Relaxed structures from a DFT study of the gas-phase ligand exchange Al(C2H5)3 + Al(CH3)3 → Al(C2H5)2(CH3) + Al(C2H5)(CH3)2

They can include metastable forms and fragments. Learned potentials proposed many of the starting structures.

The products' complex (2 Al, 9 C and 24 H atoms, singlet), relaxed in ωB97X-D3(BJ):
35
pbc="F F F"
Al -0.883 0.316 -0.649
C -2.499 1.406 -0.442
H -3.365 0.732 -0.589
H -2.556 2.119 -1.286
C -2.653 2.16 0.886
H -1.862 2.917 1.019
H -3.617 2.691 0.966
H -2.588 1.483 1.754
C -0.433 -0.613 -2.32
H 0.142 -1.53 -2.094
H -1.377 -0.968 -2.775
C 0.338 0.237 -3.341
H -0.196 1.173 -3.583
H 0.508 -0.288 -4.296
H 1.331 0.527 -2.956
C 2.272 -1.343 0.236
H 2.312 -1.135 -0.848
H 3.261 -1.036 0.627
C 2.079 -2.85 0.463
H 1.146 -3.211 -0.002
H 2.018 -3.1 1.537
H 2.899 -3.457 0.042
Al 0.913 -0.204 1.08
C 0.721 1.577 -0.059
H 1.824 1.564 0.026
H 0.587 1.947 -1.093
H 0.352 2.362 0.616
C -0.999 -1.116 0.916
H -1.618 -1.654 0.174
H -1.676 -0.71 1.682
H -0.447 -1.95 1.388
C 1.001 0.395 2.938
H 1.899 1.009 3.124
H 1.045 -0.454 3.641
H 0.124 1.005 3.217

An intermediate (2 Al, 9 C and 24 H atoms, singlet), relaxed in ωB97X-D3(BJ):
35
pbc="F F F"
Al -0.301 0.019 -0.747
C 1.487 -0.551 0.289
H 1.7 -1.324 1.055
H 1.455 -1.209 -0.607
C 2.69 0.398 0.158
H 3.596 -0.131 -0.18
H 2.927 0.876 1.119
H 2.491 1.207 -0.561
C 0.237 1.241 -2.179
H 0.721 2.151 -1.781
H -0.688 1.599 -2.671
C 1.142 0.573 -3.228
H 0.665 -0.324 -3.659
H 1.39 1.241 -4.07
H 2.1 0.243 -2.79
C -1.319 -1.617 -1.149
H -1.095 -1.904 -2.194
H -0.947 -2.457 -0.534
C -2.839 -1.486 -0.971
H -3.386 -2.4 -1.26
H -3.105 -1.271 0.078
H -3.254 -0.664 -1.581
Al 0.089 0.107 1.763
C 0.963 1.463 2.867
H 1.311 2.337 2.292
H 0.258 1.836 3.632
H 1.833 1.059 3.413
C -1.345 1.223 0.645
H -2.147 1.116 -0.11
H -0.977 2.258 0.577
H -1.915 1.136 1.588
C -0.796 -1.445 2.565
H -0.078 -2.09 3.101
H -1.553 -1.132 3.307
H -1.31 -2.077 1.823
